Relaxed structures: R-3m NaHF2(01-12) on Pm-3m BaSnO3(110)

3 cells of NaHF2(01-12) on 2 of BaSnO3(110), with [20-2-1] along [1-10]; the film is strained by +0.2% and −4.2% in the plane and +3.4% along its normal. The learned potential PET-MAD placed the film on the substrate, for up to three pairs of terminations. DFT then relaxed up to 6 Å on each side of the interface, with the rest of the substrate held and the rest of the film rigid, and the same atoms of each slab alone.

The interface (14 Ba, 42 F, 21 H, 21 Na, 42 O and 14 Sn atoms), relaxed in r2SCAN+rVV10:
154
Lattice="0 5.8312 0 -8.2465 0 0 0 0 53.76" pbc="T T F"
O -6.184 4.471 7.419
O -2.061 4.471 7.419
Ba -8.245 5.684 8.427
Ba -4.122 5.684 8.427
O -8.245 2.621 8.571
O -4.122 2.621 8.571
Sn -6.183 2.974 8.668
Sn -2.06 2.974 8.668
O -6.185 1.304 9.867
O -2.061 1.304 9.867
O -6.188 4.23 10.239
O -2.065 4.23 10.239
O -4.124 0.017 11.498
O -0.001 0.017 11.498
Ba -4.126 2.889 11.549
Ba -0.003 2.889 11.549
Sn -6.185 5.826 11.502
Sn -2.062 5.826 11.502
O -6.185 1.458 12.971
O -2.062 1.458 12.971
O -6.185 4.373 12.971
O -2.062 4.373 12.971
Ba -4.123 0 14.429
Ba 0 0 14.429
Sn -6.185 2.916 14.429
O -4.123 2.916 14.429
Sn -2.062 2.916 14.429
O 0 2.916 14.429
O -6.185 1.458 15.887
O -2.062 1.458 15.887
O -6.185 4.373 15.887
O -2.062 4.373 15.887
Sn -6.185 0 17.345
O -4.123 0 17.345
Sn -2.062 0 17.345
O 0 0 17.345
Ba -4.123 2.916 17.345
Ba 0 2.916 17.345
O -6.185 1.458 18.802
O -2.062 1.458 18.802
O -6.185 4.373 18.802
O -2.062 4.373 18.802
Ba -4.123 0 20.26
Ba 0 0 20.26
Sn -6.185 2.916 20.26
O -4.123 2.916 20.26
Sn -2.062 2.916 20.26
O 0 2.916 20.26
O -6.185 1.458 21.718
O -2.062 1.458 21.718
O -6.185 4.373 21.718
O -2.062 4.373 21.718
O -4.124 0.031 23.137
Ba -8.243 2.908 23.146
Sn -6.172 0.001 23.184
O 0 0.006 23.226
Ba -4.13 2.895 23.155
Sn -2.074 5.828 23.179
O -6.123 4.303 24.53
O -2.131 4.268 24.48
O -2.098 1.334 24.781
O -6.143 1.365 24.757
O -0.003 2.785 25.921
Sn -2.046 2.953 26.03
Sn -6.205 2.95 26.055
Ba -8.244 5.764 26.121
O -4.12 2.683 26.239
Ba -4.112 5.728 26.219
O -2.028 4.444 27.293
O -6.183 4.383 27.39
F -6.461 1.594 27.806
F -1.865 1.628 27.94
Na -4.146 2.672 28.58
H -1.212 0.852 28.738
H -6.912 2.433 28.851
F -4.281 0.46 28.972
Na -1.222 3.809 29.221
Na -6.43 5.557 29.189
F -0.607 0.288 29.37
H -3.817 5.365 29.394
F -7.181 2.863 29.711
F -3.48 4.363 29.844
F -6.694 0.055 31.366
F -3.987 2.026 31.378
F -1.155 3.936 31.452
Na -0.648 0.229 31.858
H -3.432 1.234 31.883
Na -6.148 2.164 31.877
H -0.596 3.123 31.993
Na -3.35 4.091 31.99
H -6.125 5.072 31.962
F -2.809 0.4 32.451
F -0.043 2.282 32.508
F -5.577 4.266 32.487
F -5.863 1.807 34.165
F -3.114 3.75 34.165
F -0.365 5.694 34.165
Na -2.56 0.004 34.696
H -5.308 0.978 34.697
Na -8.058 1.948 34.696
H -2.559 2.922 34.697
Na -5.309 3.892 34.696
H -8.057 4.865 34.697
F -4.757 0.146 35.227
F -2.008 2.09 35.227
F -7.506 4.033 35.227
F -7.866 1.723 36.934
F -5.117 3.667 36.934
F -2.368 5.611 36.934
H -7.311 0.895 37.467
Na -1.815 1.865 37.465
H -4.562 2.839 37.467
Na -7.312 3.809 37.465
H -1.813 4.782 37.467
Na -4.563 5.752 37.465
F -6.76 0.063 37.997
F -4.011 2.007 37.997
F -1.262 3.95 37.997
F -1.622 1.64 39.704
F -7.12 3.584 39.704
F -4.371 5.528 39.704
H -1.067 0.812 40.236
Na -3.817 1.782 40.235
H -6.565 2.756 40.236
Na -1.069 3.726 40.235
H -3.816 4.699 40.236
Na -6.566 5.669 40.235
F -6.014 1.923 40.766
F -3.265 3.867 40.766
F -0.516 5.811 40.766
F -3.593 1.434 42.454
F -0.844 3.378 42.454
F -6.342 5.322 42.454
H -3.022 0.625 42.999
Na -5.768 1.592 43.034
H -0.273 2.569 42.999
Na -3.019 3.536 43.034
H -5.77 4.513 42.999
Na -0.27 5.479 43.034
F -7.954 1.766 43.55
F -5.205 3.71 43.55
F -2.456 5.654 43.55
F -5.561 1.297 45.309
F -2.813 3.241 45.309
F -0.064 5.185 45.309
H -4.95 0.435 45.845
Na -7.758 1.485 45.769
H -2.202 2.379 45.845
Na -5.009 3.429 45.769
H -7.699 4.323 45.845
Na -2.26 5.372 45.769
F -1.645 1.586 46.336
F -7.143 3.53 46.336
F -4.394 5.474 46.336

The strained slab of R-3m NaHF2(01-12) alone (42 F, 21 H and 21 Na atoms), relaxed in r2SCAN+rVV10:
84
Lattice="0 5.8312 0 -8.2465 0 0 0 0 32" pbc="T T F"
F -4.769 0.232 7.133
F -2.02 2.176 7.133
F -7.518 4.12 7.133
H -1.466 1.393 7.623
H -6.963 3.336 7.621
H -4.215 5.28 7.622
Na -6.911 0.345 7.706
Na -4.162 2.289 7.706
Na -1.413 4.232 7.707
F -0.852 0.523 8.171
F -6.349 2.466 8.171
F -3.6 4.41 8.171
F -6.705 0.052 9.915
F -3.956 1.995 9.915
F -1.207 3.939 9.915
Na -0.642 0.223 10.438
Na -6.14 2.167 10.438
Na -3.391 4.11 10.438
H -3.385 1.185 10.47
H -0.635 3.129 10.469
H -6.133 5.072 10.469
F -2.815 0.379 11.01
F -0.066 2.323 11.01
F -5.564 4.266 11.011
F -5.892 1.837 12.699
F -3.143 3.781 12.699
F -0.395 5.725 12.699
Na -2.59 0.035 13.23
H -5.338 1.008 13.231
Na -8.087 1.978 13.23
H -2.589 2.952 13.231
Na -5.339 3.922 13.23
H -8.086 4.896 13.231
F -4.786 0.176 13.761
F -2.037 2.12 13.761
F -7.535 4.064 13.761
F -7.895 1.754 15.468
F -5.146 3.698 15.468
F -2.398 5.641 15.468
H -7.34 0.925 16.001
Na -1.844 1.895 15.999
H -4.592 2.869 16.001
Na -7.341 3.839 15.999
H -1.843 4.813 16.001
Na -4.593 5.783 15.999
F -6.789 0.093 16.53
F -4.04 2.037 16.53
F -1.291 3.981 16.53
F -1.652 1.671 18.238
F -7.149 3.615 18.238
F -4.401 5.558 18.238
H -1.097 0.842 18.77
Na -3.847 1.812 18.769
H -6.595 2.786 18.77
Na -1.098 3.756 18.769
H -3.846 4.73 18.77
Na -6.596 5.7 18.769
F -0.545 0.01 19.3
F -6.043 1.954 19.3
F -3.294 3.898 19.3
F -3.622 1.465 20.988
F -0.873 3.409 20.988
F -6.371 5.352 20.988
H -3.051 0.656 21.533
H -0.302 2.6 21.533
H -5.8 4.543 21.533
Na -5.797 1.622 21.568
Na -3.048 3.566 21.568
Na -0.299 5.51 21.568
F -7.983 1.797 22.084
F -5.234 3.741 22.084
F -2.485 5.684 22.084
F -5.591 1.328 23.843
F -2.842 3.272 23.843
F -0.093 5.215 23.843
Na -7.787 1.515 24.303
Na -5.038 3.459 24.303
Na -2.289 5.403 24.303
H -4.98 0.466 24.379
H -2.231 2.409 24.379
H -7.729 4.353 24.379
F -1.674 1.617 24.87
F -7.172 3.561 24.87
F -4.423 5.504 24.87
